Relaxed structures: P63mc BeO(10-10) on Pnma BaCO3(001)

6 cells of BeO(10-10) on 2 of BaCO3(001), with [1-210] along [010]; the film is strained by −1.0% and −4.2% in the plane and +1.1% along its normal. The learned potential PET-MAD placed the film on the substrate, for up to three pairs of terminations. DFT then relaxed up to 6 Å on each side of the interface, with the rest of the substrate held and the rest of the film rigid, and the same atoms of each slab alone.

The interface (20 Ba, 84 Be, 20 C and 144 O atoms), relaxed in r2SCAN+rVV10:
268
Lattice="5.3228 0 0 0 12.5427 0 0 0 51.2" pbc="T T F"
O 3.989 0.773 6.671
O 3.989 7.044 6.671
Ba 1.331 1.686 6.77
Ba 1.331 7.957 6.77
O 2.867 3.624 7.537
O 5.113 3.614 7.541
O 2.867 9.895 7.537
O 5.113 9.886 7.541
C 3.991 0.594 7.932
C 3.991 6.866 7.932
C 3.989 3.666 8.159
C 3.989 9.937 8.159
O 2.879 0.542 8.598
O 5.107 0.532 8.592
O 2.879 6.813 8.598
O 5.107 6.804 8.592
O 3.988 3.779 9.456
O 3.988 10.05 9.456
Ba 1.329 4.746 9.57
Ba 1.329 11.017 9.57
Ba 3.993 1.553 11.037
Ba 3.993 7.824 11.037
O 1.33 2.549 11.192
O 1.33 8.821 11.192
O 0.21 5.743 11.937
O 2.452 5.743 11.937
O 0.21 12.015 11.937
O 2.452 12.015 11.937
C 1.331 2.607 12.479
C 1.331 8.878 12.479
C 1.331 5.742 12.585
C 1.331 12.014 12.585
O 0.21 2.607 13.127
O 2.452 2.607 13.127
O 0.21 8.879 13.127
O 2.452 8.879 13.127
O 1.331 5.693 13.879
O 1.331 11.965 13.879
Ba 3.992 4.678 14.014
Ba 3.992 10.949 14.014
Ba 1.331 1.594 15.51
Ba 1.331 7.865 15.51
O 3.992 0.578 15.645
O 3.992 6.849 15.645
O 2.871 3.664 16.396
O 5.113 3.664 16.396
O 2.871 9.935 16.396
O 5.113 9.935 16.396
C 3.992 0.529 16.938
C 3.992 6.8 16.938
C 3.992 3.665 17.044
C 3.992 9.936 17.044
O 2.871 0.528 17.587
O 5.113 0.528 17.587
O 2.871 6.8 17.587
O 5.113 6.8 17.587
O 3.992 3.714 18.338
O 3.992 9.985 18.338
Ba 1.331 4.729 18.473
Ba 1.331 11.001 18.473
Ba 3.992 1.542 19.969
Ba 3.992 7.814 19.969
O 1.331 2.558 20.104
O 1.331 8.829 20.104
O 0.21 5.743 20.856
O 2.452 5.743 20.856
O 0.21 12.015 20.856
O 2.452 12.015 20.856
C 1.331 2.607 21.398
C 1.331 8.878 21.398
C 1.331 5.742 21.504
C 1.331 12.014 21.504
O 0.21 2.607 22.046
O 2.452 2.607 22.046
O 0.21 8.879 22.046
O 2.452 8.879 22.046
O 1.33 5.732 22.791
O 1.332 11.896 22.788
Ba 3.983 4.746 22.915
Ba 4 10.895 22.968
Ba 1.33 1.584 24.295
O 4.012 0.525 24.442
O 3.977 6.912 24.676
Ba 1.336 7.832 24.657
O 4.987 3.537 25.134
O 2.766 3.663 25.118
C 4.035 0.632 25.739
C 3.868 3.557 25.8
O 5.286 9.841 25.911
O 3.065 9.909 25.94
C 3.947 6.66 25.962
O 5.164 0.634 26.345
O 2.929 0.756 26.37
O 2.812 6.524 26.542
C 4.187 10.007 26.541
O 5.06 6.571 26.594
O 3.859 3.529 27.063
Ba 1.181 4.463 27.097
Ba 1.473 11.494 27.362
O 4.212 10.402 27.807
Be 4.599 10.01 29.415
O 2.063 0.231 29.645
O 4.739 0.227 29.626
O 2.075 4.436 29.641
O 4.766 4.445 29.626
O 2.061 8.549 29.638
O 4.717 8.504 29.626
Be 4.73 1.699 29.818
Be 4.731 5.933 29.838
Be 2.082 1.698 29.885
Be 2.084 5.915 29.92
Be 2.053 9.985 29.968
Be 3.431 3.934 30.3
Be 0.712 8.098 30.314
Be 3.407 8.085 30.321
O 0.695 10.646 30.299
Be 3.416 12.241 30.31
O 0.742 2.323 30.377
O 3.411 2.322 30.386
Be 0.74 3.941 30.37
O 0.745 6.484 30.43
O 3.407 6.477 30.448
O 3.387 10.643 30.377
Be 0.713 12.248 30.353
O 0.735 0.207 31.966
O 3.399 0.212 31.961
Be 0.737 1.8 32.011
Be 3.406 1.802 32.008
O 0.743 4.393 31.982
O 3.406 4.389 31.97
Be 0.737 5.994 32.028
Be 3.406 5.987 32.032
O 0.732 8.575 31.971
O 3.396 8.571 31.978
Be 0.699 10.163 31.96
Be 3.413 10.162 31.976
O 2.057 10.659 32.743
Be 2.07 12.259 32.748
O 2.07 2.3 32.762
O 4.734 2.301 32.767
Be 2.077 3.911 32.757
Be 4.731 3.912 32.759
O 2.069 6.483 32.78
O 4.733 6.483 32.783
Be 2.065 8.103 32.751
Be 4.726 8.1 32.751
O 4.724 10.667 32.764
Be 4.723 12.267 32.753
O 2.068 0.211 34.325
O 4.729 0.211 34.325
Be 2.068 1.81 34.332
Be 4.729 1.81 34.332
O 2.068 4.392 34.325
O 4.729 4.392 34.325
Be 2.068 5.991 34.332
Be 4.729 5.991 34.332
O 2.068 8.573 34.325
O 4.729 8.573 34.325
Be 2.068 10.172 34.332
Be 4.729 10.172 34.332
O 0.737 2.301 35.127
O 3.398 2.301 35.127
Be 0.737 3.9 35.12
Be 3.398 3.9 35.12
O 0.737 6.482 35.127
O 3.398 6.482 35.127
Be 0.737 8.081 35.12
Be 3.398 8.081 35.12
O 0.737 10.663 35.127
O 3.398 10.663 35.127
Be 0.737 12.262 35.12
Be 3.398 12.262 35.12
O 0.737 0.211 36.68
O 3.399 0.211 36.68
Be 0.737 1.81 36.688
Be 3.398 1.81 36.688
O 0.737 4.392 36.68
O 3.399 4.392 36.68
Be 0.737 5.991 36.688
Be 3.398 5.991 36.688
O 0.737 8.573 36.68
O 3.399 8.573 36.68
Be 0.737 10.172 36.688
Be 3.398 10.172 36.688
O 2.068 2.301 37.483
O 4.729 2.301 37.483
Be 2.068 3.9 37.475
Be 4.729 3.9 37.475
O 2.068 6.482 37.483
O 4.729 6.482 37.483
Be 2.068 8.081 37.475
Be 4.729 8.081 37.475
O 2.068 10.663 37.483
O 4.729 10.663 37.483
Be 2.068 12.262 37.475
Be 4.729 12.262 37.475
O 2.068 0.211 39.035
O 4.729 0.211 39.035
Be 2.068 1.81 39.043
Be 4.729 1.81 39.043
O 2.068 4.392 39.035
O 4.729 4.392 39.035
Be 2.068 5.991 39.043
Be 4.729 5.991 39.043
O 2.068 8.573 39.035
O 4.729 8.573 39.035
Be 2.068 10.172 39.043
Be 4.729 10.172 39.043
O 0.737 2.301 39.838
O 3.398 2.301 39.838
Be 0.737 3.9 39.83
Be 3.398 3.9 39.83
O 0.737 6.482 39.838
O 3.398 6.482 39.838
Be 0.737 8.081 39.83
Be 3.398 8.081 39.83
O 0.737 10.663 39.838
O 3.398 10.663 39.838
Be 0.737 12.262 39.83
Be 3.398 12.262 39.83
O 0.737 0.213 41.386
O 3.399 0.213 41.386
Be 0.737 1.819 41.407
Be 3.398 1.819 41.407
O 0.737 4.394 41.386
O 3.399 4.394 41.386
Be 0.737 6 41.407
Be 3.398 6 41.407
O 0.737 8.575 41.386
O 3.399 8.575 41.386
Be 0.737 10.181 41.407
Be 3.398 10.181 41.407
Be 2.068 3.89 42.137
Be 4.729 3.89 42.137
Be 2.068 8.071 42.137
Be 4.729 8.071 42.137
Be 2.068 12.252 42.137
Be 4.729 12.252 42.137
O 2.067 2.302 42.186
O 4.729 2.302 42.186
O 2.067 6.483 42.186
O 4.729 6.483 42.186
O 2.067 10.663 42.186
O 4.729 10.663 42.186
O 2.067 0.212 43.748
O 4.728 0.212 43.748
O 2.067 4.393 43.748
O 4.728 4.393 43.748
O 2.067 8.574 43.748
O 4.728 8.574 43.748
Be 2.066 1.817 43.846
Be 4.727 1.817 43.846
Be 2.066 5.998 43.846
Be 4.727 5.998 43.846
Be 2.066 10.179 43.846
Be 4.727 10.179 43.846
Be 0.736 3.771 44.273
Be 3.397 3.771 44.273
Be 0.736 7.952 44.273
Be 3.397 7.952 44.273
Be 0.736 12.133 44.273
Be 3.397 12.133 44.273
O 0.735 2.306 44.53
O 3.396 2.306 44.53
O 0.735 6.487 44.53
O 3.396 6.487 44.53
O 0.735 10.668 44.53
O 3.396 10.668 44.53

The strained slab of P63mc BeO(10-10) alone (84 Be and 84 O atoms), relaxed in r2SCAN+rVV10:
168
Lattice="5.3228 0 0 0 12.5427 0 0 0 28" pbc="T T F"
O 2.065 0.216 6.539
O 4.726 0.216 6.539
O 2.065 4.397 6.539
O 4.726 4.397 6.539
O 2.065 8.578 6.539
O 4.726 8.578 6.539
Be 2.065 1.68 6.785
Be 4.726 1.68 6.785
Be 2.065 5.861 6.785
Be 4.726 5.861 6.785
Be 2.065 10.042 6.785
Be 4.726 10.041 6.785
Be 0.734 3.906 7.217
Be 3.395 3.906 7.217
Be 0.734 8.087 7.217
Be 3.395 8.087 7.217
Be 0.734 12.268 7.217
Be 3.395 12.268 7.217
O 0.734 2.298 7.318
O 3.395 2.298 7.318
O 0.734 6.479 7.318
O 3.395 6.478 7.318
O 0.734 10.66 7.318
O 3.395 10.66 7.318
O 0.734 0.209 8.889
O 3.396 0.209 8.888
Be 0.734 1.8 8.934
Be 3.396 1.8 8.934
O 0.734 4.39 8.888
O 3.396 4.39 8.888
Be 0.734 5.981 8.934
Be 3.396 5.981 8.934
O 0.734 8.57 8.888
O 3.396 8.571 8.888
Be 0.734 10.162 8.934
Be 3.396 10.162 8.934
O 2.065 2.3 9.691
O 4.726 2.3 9.691
Be 2.065 3.91 9.669
Be 4.726 3.91 9.669
O 2.065 6.481 9.691
O 4.726 6.481 9.691
Be 2.065 8.091 9.669
Be 4.726 8.091 9.669
O 2.065 10.662 9.691
O 4.726 10.662 9.691
Be 2.065 12.272 9.669
Be 4.726 12.272 9.669
O 2.066 0.209 11.245
O 4.727 0.209 11.245
O 2.066 4.39 11.245
O 4.727 4.39 11.245
O 2.066 8.57 11.245
O 4.727 8.57 11.245
Be 2.065 1.808 11.253
Be 4.727 1.808 11.253
Be 2.065 5.989 11.253
Be 4.727 5.989 11.253
Be 2.065 10.17 11.253
Be 4.727 10.17 11.253
O 0.735 2.299 12.048
O 3.396 2.299 12.048
Be 0.735 3.898 12.04
Be 3.396 3.898 12.04
O 0.735 6.48 12.048
O 3.396 6.48 12.048
Be 0.735 8.079 12.04
Be 3.396 8.079 12.04
O 0.735 10.661 12.048
O 3.396 10.661 12.048
Be 0.735 12.26 12.04
Be 3.396 12.26 12.04
O 0.735 0.209 13.6
O 3.396 0.209 13.6
Be 0.735 1.808 13.608
Be 3.396 1.808 13.608
O 0.735 4.39 13.6
O 3.396 4.39 13.6
Be 0.735 5.989 13.608
Be 3.396 5.989 13.608
O 0.735 8.57 13.6
O 3.396 8.57 13.6
Be 0.735 10.17 13.608
Be 3.396 10.17 13.608
O 2.065 2.299 14.403
O 4.727 2.299 14.403
Be 2.065 3.898 14.395
Be 4.727 3.898 14.395
O 2.065 6.48 14.403
O 4.727 6.48 14.403
Be 2.065 8.079 14.395
Be 4.727 8.079 14.395
O 2.065 10.661 14.403
O 4.727 10.661 14.403
Be 2.065 12.26 14.395
Be 4.727 12.26 14.395
O 2.066 0.209 15.956
O 4.727 0.209 15.956
Be 2.065 1.808 15.963
Be 4.727 1.808 15.963
O 2.066 4.39 15.956
O 4.727 4.39 15.956
Be 2.065 5.989 15.963
Be 4.727 5.989 15.963
O 2.066 8.57 15.956
O 4.727 8.57 15.956
Be 2.065 10.17 15.963
Be 4.727 10.17 15.963
O 0.735 2.299 16.758
O 3.396 2.299 16.758
Be 0.735 3.898 16.75
Be 3.396 3.898 16.75
O 0.735 6.48 16.758
O 3.396 6.48 16.758
Be 0.735 8.079 16.75
Be 3.396 8.079 16.75
O 0.735 10.661 16.758
O 3.396 10.661 16.758
Be 0.735 12.26 16.75
Be 3.396 12.26 16.75
O 0.735 0.211 18.306
O 3.396 0.211 18.306
Be 0.735 1.817 18.327
Be 3.396 1.817 18.327
O 0.735 4.392 18.306
O 3.396 4.392 18.306
Be 0.735 5.998 18.327
Be 3.396 5.998 18.327
O 0.735 8.573 18.306
O 3.396 8.573 18.306
Be 0.735 10.179 18.327
Be 3.396 10.179 18.327
O 2.065 2.299 19.107
O 4.726 2.299 19.107
Be 2.065 3.888 19.057
Be 4.727 3.888 19.057
O 2.065 6.48 19.107
O 4.726 6.48 19.107
Be 2.065 8.069 19.057
Be 4.727 8.069 19.057
O 2.065 10.661 19.107
O 4.726 10.661 19.107
Be 2.065 12.25 19.057
Be 4.727 12.25 19.057
O 2.064 0.21 20.668
O 4.726 0.21 20.668
O 2.064 4.391 20.668
O 4.726 4.391 20.668
O 2.064 8.571 20.668
O 4.726 8.571 20.668
Be 2.063 1.815 20.766
Be 4.725 1.815 20.766
Be 2.063 5.996 20.766
Be 4.725 5.996 20.766
Be 2.063 10.177 20.766
Be 4.725 10.177 20.766
Be 0.734 3.769 21.193
Be 3.395 3.769 21.193
Be 0.734 7.95 21.193
Be 3.395 7.95 21.193
Be 0.734 12.131 21.193
Be 3.395 12.131 21.193
O 0.732 2.304 21.45
O 3.394 2.304 21.45
O 0.732 6.485 21.45
O 3.394 6.485 21.45
O 0.732 10.666 21.45
O 3.394 10.666 21.45
